Relaxed structures: Fm-3m AgBr(111) on R-3c Al2O3(0001)

4 cells of AgBr(111) on 3 of Al2O3(0001), with [1-10] along [10-10]; the film is strained by +1.3% and +1.3% in the plane and −2.3% along its normal. The learned potential PET-MAD placed the film on the substrate, for up to three pairs of terminations. DFT then relaxed up to 6 Å on each side of the interface, with the rest of the substrate held and the rest of the film rigid, and the same atoms of each slab alone.

The interface (28 Ag, 48 Al, 28 Br and 72 O atoms), relaxed in r2SCAN+rVV10:
176
Lattice="0 8.2256 0 -7.1236 -4.1128 0 0 0 51.84" pbc="T T F"
Al -2.374 -1.37 6.791
Al -4.748 2.742 6.791
Al 0.001 2.742 6.791
O -6.32 -2.845 6.983
O -4.053 -1.332 6.983
O -6.249 0.062 6.983
O -1.5 0.062 6.983
O -3.945 1.268 6.983
O -6.427 2.781 6.983
O -1.678 2.781 6.983
O -3.874 4.175 6.983
O -1.571 5.381 6.983
Al -2.374 1.37 7.866
Al -4.749 5.483 7.866
Al 0 5.483 7.866
Al -4.749 0 8.129
Al 0 0 8.129
Al -2.374 4.112 8.129
O -5.489 -1.463 9.13
O -3.112 0.089 9.13
O -5.646 1.371 9.131
O -0.896 1.371 9.131
O -3.115 2.649 9.13
O -5.486 4.202 9.13
O -0.737 4.202 9.13
O -3.271 5.484 9.131
O -0.74 6.762 9.13
Al -4.749 2.741 10.005
Al 0 2.741 10.005
Al -2.374 6.854 10.005
Al -4.749 -2.742 10.461
Al -2.375 1.371 10.461
Al 0 5.484 10.461
O -6.396 -2.631 11.307
O -3.829 -1.371 11.307
O -6.396 -0.111 11.307
O -1.647 -0.111 11.307
O -4.022 1.482 11.307
O -6.203 2.742 11.307
O -1.454 2.742 11.307
O -4.022 4.001 11.307
O -1.647 5.595 11.307
Al -4.749 0 12.145
Al 0 0 12.145
Al -2.374 4.113 12.145
Al -2.374 -1.371 12.628
Al -4.749 2.742 12.628
Al 0 2.742 12.628
O -5.476 -1.259 13.466
O -3.295 0 13.466
O -5.476 1.26 13.466
O -0.727 1.259 13.466
O -3.102 2.853 13.466
O -5.669 4.113 13.466
O -0.92 4.113 13.466
O -3.102 5.372 13.466
O -0.727 6.966 13.466
Al -4.749 -2.742 14.304
Al -2.374 1.371 14.304
Al 0 5.484 14.304
Al -4.749 0 14.787
Al 0 0 14.787
Al -2.374 4.113 14.787
O -6.203 -2.742 15.625
O -4.022 -1.482 15.625
O -6.396 0.111 15.625
O -1.647 0.111 15.625
O -3.829 1.371 15.625
O -6.396 2.63 15.625
O -1.647 2.631 15.625
O -4.022 4.224 15.625
O -1.454 5.484 15.625
Al -2.374 -1.371 16.463
Al -4.749 2.742 16.463
Al 0 2.742 16.463
Al -4.749 -2.742 16.945
Al -2.374 1.371 16.945
Al 0 5.484 16.945
O -5.669 -1.371 17.783
O -3.102 -0.111 17.783
O -5.476 1.482 17.783
O -0.727 1.482 17.783
O -3.295 2.742 17.783
O -5.476 4.001 17.783
O -0.727 4.001 17.783
O -3.102 5.595 17.783
O -0.92 6.855 17.783
Al -4.747 -0.001 18.625
Al 0 0.002 18.627
Al -2.378 4.112 18.609
Al -7.115 -1.37 19.099
Al -2.378 -1.372 19.099
Al -4.751 2.744 19.1
O -1.634 2.831 19.939
O -3.848 4.112 19.936
O -1.627 5.385 19.937
O -6.388 -2.843 19.968
O -4.014 -1.271 19.963
O -6.212 0.016 19.953
O -1.47 0.007 19.974
O -4.01 1.27 19.961
O -6.404 2.835 19.964
Al -2.368 1.379 20.905
Al -0.004 5.484 20.902
Al -4.757 5.473 20.953
Al -4.752 0.011 21.225
Al -7.121 4.112 21.241
Al -2.361 4.103 21.183
O -5.436 -1.399 22.112
O -3.16 0.1 22.124
O -0.847 1.348 22.14
O -5.612 1.359 22.128
O -3.043 2.687 22.07
O -5.556 4.189 22.123
O -0.78 4.221 22.07
O -3.259 5.378 22.052
O -0.767 6.816 22.139
Al -7.086 -1.33 22.527
Al -4.689 2.773 22.511
Al -2.464 6.8 22.486
Ag -2.086 1.068 24.135
Ag -7.081 1.698 24.119
Br -4.111 2.469 25.048
Br -3.122 6.37 24.987
Br -0.065 3.353 25.05
Br -0.011 8.161 25.452
Ag -5.39 -2.331 26.514
Ag -2.448 4.092 26.656
Ag -2.471 0.092 26.835
Ag -6.192 1.813 26.856
Br -4.901 -0.13 28.293
Br -1.392 2.033 28.419
Br -1.365 6.018 28.435
Br -4.876 4.018 28.479
Ag -3.705 1.95 30.028
Ag -0.143 4.007 30.028
Ag -3.705 6.063 30.028
Ag -0.143 8.119 30.028
Br -6.08 -2.163 31.647
Br -2.518 -0.106 31.647
Br -6.08 1.95 31.647
Br -2.518 4.007 31.647
Ag -4.892 -0.106 33.265
Ag -1.331 1.95 33.265
Ag -4.892 4.007 33.265
Ag -1.331 6.063 33.265
Br -3.705 1.95 34.884
Br -0.143 4.007 34.884
Br -3.705 6.063 34.884
Br -0.143 8.119 34.884
Ag -6.08 -2.163 36.502
Ag -2.518 -0.106 36.502
Ag -6.08 1.95 36.502
Ag -2.518 4.007 36.502
Br -4.892 -0.106 38.121
Br -1.331 1.95 38.121
Br -4.892 4.007 38.121
Br -1.331 6.063 38.121
Ag -3.705 1.95 39.739
Ag -0.143 4.007 39.739
Ag -3.705 6.063 39.739
Ag -0.143 8.119 39.739
Br -6.069 -2.155 41.319
Br -6.069 1.958 41.319
Br -2.511 -0.092 41.415
Br -2.511 4.021 41.415
Ag -4.931 -0.107 42.994
Ag -4.931 4.006 42.994
Ag -1.247 1.956 43.155
Ag -1.247 6.069 43.155
Br -0.117 4.012 44.657
Br -0.117 8.125 44.657
Ag -2.669 -0.104 44.781
Ag -2.669 4.008 44.781
Br -4.287 -2.16 44.999
Br -4.287 1.952 44.999

The strained slab of Fm-3m AgBr(111) alone (28 Ag and 28 Br atoms), relaxed in r2SCAN+rVV10:
56
Lattice="0 8.2256 0 -7.1236 -4.1128 0 0 0 34.56" pbc="T T F"
Br -6.289 4.308 6.969
Ag -1.21 1.539 7.504
Br -3.589 2.317 7.711
Br -3.53 -1.78 7.835
Br -7.006 0.085 7.851
Ag -0.94 6.776 7.894
Ag -5.992 -2.194 9.292
Ag -2.417 4.25 9.288
Ag -2.691 0.162 9.52
Ag -5.774 1.922 9.467
Br -1.262 1.944 11.027
Br -4.886 4.021 11.019
Br -1.26 6.082 11.105
Br -4.889 -0.155 11.198
Ag -3.665 1.953 12.717
Ag -0.103 4.01 12.717
Ag -3.665 6.066 12.717
Ag -0.103 8.123 12.717
Br -6.039 -2.159 14.336
Br -2.478 -0.103 14.336
Br -6.039 1.953 14.336
Br -2.478 4.01 14.336
Ag -4.852 -0.103 15.954
Ag -1.29 1.953 15.954
Ag -4.852 4.01 15.954
Ag -1.29 6.066 15.954
Br -3.665 1.953 17.573
Br -0.103 4.01 17.573
Br -3.665 6.066 17.573
Br -0.103 8.123 17.573
Ag -6.039 -2.159 19.191
Ag -2.478 -0.103 19.191
Ag -6.039 1.953 19.191
Ag -2.478 4.01 19.191
Br -4.852 -0.103 20.81
Br -1.29 1.953 20.81
Br -4.852 4.01 20.81
Br -1.29 6.066 20.81
Ag -3.665 1.953 22.428
Ag -0.103 4.01 22.428
Ag -3.665 6.066 22.428
Ag -0.103 8.123 22.428
Br -6.029 -2.152 24.008
Br -6.029 1.961 24.008
Br -2.47 -0.089 24.104
Br -2.47 4.024 24.104
Ag -4.89 -0.104 25.683
Ag -4.89 4.009 25.683
Ag -1.207 1.959 25.844
Ag -1.207 6.072 25.844
Br -0.077 4.016 27.346
Br -0.077 8.128 27.346
Ag -2.629 -0.101 27.47
Ag -2.629 4.012 27.47
Br -4.247 -2.157 27.689
Br -4.247 1.956 27.689

The interface (28 Ag, 48 Al, 28 Br and 72 O atoms), relaxed in r2SCAN+rVV10:
176
Lattice="0 8.2256 0 -7.1236 -4.1128 0 0 0 53.76" pbc="T T F"
Al -2.374 -1.37 6.528
Al -4.748 2.742 6.528
Al 0.001 2.742 6.528
O -6.32 -2.845 6.721
O -4.053 -1.332 6.72
O -6.249 0.062 6.721
O -1.5 0.062 6.721
O -3.945 1.268 6.721
O -6.427 2.781 6.72
O -1.678 2.781 6.72
O -3.874 4.175 6.721
O -1.571 5.381 6.721
Al -2.374 1.37 7.603
Al -4.749 5.483 7.603
Al 0 5.483 7.603
Al -4.749 0 7.867
Al 0 0 7.867
Al -2.374 4.112 7.867
O -5.489 -1.463 8.867
O -3.112 0.089 8.868
O -5.646 1.371 8.868
O -0.896 1.371 8.868
O -3.115 2.649 8.867
O -5.486 4.202 8.868
O -0.737 4.202 8.868
O -3.271 5.484 8.868
O -0.74 6.762 8.867
Al -4.749 2.741 9.742
Al 0 2.741 9.742
Al -2.374 6.854 9.742
Al -4.749 -2.742 10.199
Al -2.375 1.371 10.199
Al 0 5.484 10.199
O -6.396 -2.631 11.045
O -3.829 -1.371 11.045
O -6.396 -0.111 11.045
O -1.647 -0.111 11.045
O -4.022 1.482 11.045
O -6.203 2.742 11.045
O -1.454 2.742 11.045
O -4.022 4.001 11.045
O -1.647 5.595 11.045
Al -4.749 0 11.883
Al 0 0 11.883
Al -2.374 4.113 11.883
Al -2.374 -1.371 12.365
Al -4.749 2.742 12.365
Al 0 2.742 12.365
O -5.476 -1.259 13.203
O -3.295 0 13.203
O -5.476 1.26 13.203
O -0.727 1.259 13.203
O -3.102 2.853 13.203
O -5.669 4.113 13.203
O -0.92 4.113 13.203
O -3.102 5.372 13.203
O -0.727 6.966 13.203
Al -4.749 -2.742 14.041
Al -2.374 1.371 14.041
Al 0 5.484 14.041
Al -4.749 0 14.524
Al 0 0 14.524
Al -2.374 4.113 14.524
O -6.203 -2.742 15.362
O -4.022 -1.482 15.362
O -6.396 0.111 15.362
O -1.647 0.111 15.362
O -3.829 1.371 15.362
O -6.396 2.63 15.362
O -1.647 2.631 15.362
O -4.022 4.224 15.362
O -1.454 5.484 15.362
Al -2.374 -1.371 16.2
Al -4.749 2.742 16.2
Al 0 2.742 16.2
Al -4.749 -2.742 16.683
Al -2.374 1.371 16.683
Al 0 5.484 16.683
O -5.669 -1.371 17.521
O -3.102 -0.111 17.521
O -5.476 1.482 17.521
O -0.727 1.482 17.521
O -3.295 2.742 17.521
O -5.476 4.001 17.521
O -0.727 4.001 17.521
O -3.102 5.595 17.521
O -0.92 6.855 17.521
Al -4.77 -0.031 18.384
Al -0.013 0.026 18.385
Al -2.342 4.111 18.379
Al -4.748 2.745 18.713
Al -2.38 -1.365 18.862
Al -0.001 2.74 18.872
O -6.379 -2.845 19.686
O -4.032 -1.247 19.696
O -6.206 0.018 19.681
O -1.451 0.008 19.683
O -6.298 2.809 19.745
O -1.658 2.843 19.688
O -1.65 5.367 19.671
O -4.032 1.391 19.794
O -3.92 4.043 19.787
Al -0.023 5.451 20.701
Al -4.778 -2.698 20.793
Al -2.324 1.366 20.752
Al -4.752 -0.029 21.028
Al -0.008 0.033 21.007
Al -2.339 4.144 21.007
Al -4.736 2.769 21.244
O -3.156 0.085 21.837
O -5.609 1.355 21.823
O -5.543 4.188 21.834
O -0.768 4.196 21.835
O -3.225 5.471 21.824
O -0.717 6.806 21.787
O -5.497 -1.394 21.893
O -0.856 1.344 21.853
O -3.089 2.722 21.861
Al -2.359 -1.358 22.342
Al -0.021 2.745 22.412
Ag -6.273 2.008 23.878
Ag -3.282 2.727 24.103
Br -1.853 6.816 24.674
Br -0.477 2.886 24.755
Ag -6.936 -3.572 25.955
Br -5.048 2.77 26.074
Ag -3.592 -1.516 26.579
Br -2.018 0.593 27.739
Br -2.136 4.666 27.814
Br -5.789 -1.48 27.865
Ag -4.471 0.533 29.313
Ag -4.515 4.642 29.271
Ag -1.021 6.704 29.29
Ag -1.051 2.63 29.358
Br -6.945 -3.593 30.928
Br -3.383 -1.536 30.928
Br -6.945 0.52 30.928
Br -3.383 2.577 30.928
Ag -5.758 -1.536 32.547
Ag -2.196 0.52 32.547
Ag -5.758 2.577 32.547
Ag -2.196 4.633 32.547
Br -4.571 0.52 34.166
Br -1.009 2.577 34.166
Br -4.571 4.633 34.166
Br -1.009 6.689 34.166
Ag -6.945 -3.593 35.784
Ag -3.383 -1.536 35.784
Ag -6.945 0.52 35.784
Ag -3.383 2.577 35.784
Br -5.758 -1.536 37.403
Br -2.196 0.52 37.403
Br -5.758 2.577 37.403
Br -2.196 4.633 37.403
Ag -4.571 0.52 39.021
Ag -1.009 2.577 39.021
Ag -4.571 4.633 39.021
Ag -1.009 6.689 39.021
Br -6.945 -3.593 40.64
Br -3.383 -1.536 40.64
Br -6.945 0.52 40.64
Br -3.383 2.577 40.64
Ag -5.655 -1.536 42.289
Ag -2.312 0.521 42.294
Ag -5.655 2.577 42.289
Ag -2.312 4.634 42.294
Br -1 2.582 43.645
Br -1 6.695 43.645
Br -4.679 0.527 44.233
Br -4.679 4.64 44.233
Ag -7.04 -3.595 45.424
Ag -7.04 0.518 45.424
Ag -3.034 -1.52 45.636
Ag -3.034 2.593 45.636
Br -1.906 0.542 47.055
Br -1.906 4.655 47.055

The strained slab of Fm-3m AgBr(111) alone (28 Ag and 28 Br atoms), relaxed in r2SCAN+rVV10:
56
Lattice="0 8.2256 0 -7.1236 -4.1128 0 0 0 35.84" pbc="T T F"
Br -1.526 1.898 6.563
Br -1.546 6.007 6.567
Ag -0.487 -0.157 7.971
Ag -0.47 3.967 7.974
Ag -3.272 -1.472 8.357
Ag -3.24 2.654 8.372
Br -5.617 2.943 9.549
Br -5.627 -1.17 9.554
Br -2.175 0.636 10.152
Br -2.175 4.755 10.152
Ag -4.664 0.749 11.483
Ag -0.847 2.705 11.48
Ag -4.665 4.877 11.474
Ag -0.815 6.82 11.46
Br -6.927 -3.424 13.15
Br -3.365 -1.367 13.15
Br -6.927 0.689 13.15
Br -3.365 2.746 13.15
Ag -5.739 -1.367 14.768
Ag -2.178 0.689 14.768
Ag -5.739 2.746 14.768
Ag -2.178 4.802 14.768
Br -4.552 0.689 16.387
Br -0.99 2.746 16.387
Br -4.552 4.802 16.387
Br -0.99 6.859 16.387
Ag -6.927 -3.424 18.006
Ag -3.365 -1.367 18.006
Ag -6.927 0.689 18.006
Ag -3.365 2.746 18.006
Br -5.739 -1.367 19.624
Br -2.178 0.689 19.624
Br -5.739 2.746 19.624
Br -2.178 4.802 19.624
Ag -4.552 0.689 21.243
Ag -0.99 2.746 21.243
Ag -4.552 4.802 21.243
Ag -0.99 6.859 21.243
Br -6.927 -3.424 22.861
Br -3.365 -1.367 22.861
Br -6.927 0.689 22.861
Br -3.365 2.746 22.861
Ag -5.637 -1.367 24.51
Ag -2.294 0.69 24.515
Ag -5.637 2.746 24.51
Ag -2.294 4.803 24.515
Br -0.982 2.752 25.866
Br -0.982 6.864 25.866
Br -4.66 0.696 26.454
Br -4.66 4.809 26.454
Ag -7.022 -3.426 27.645
Ag -7.022 0.687 27.645
Ag -3.015 -1.351 27.858
Ag -3.015 2.762 27.858
Br -1.888 0.711 29.277
Br -1.888 4.824 29.277
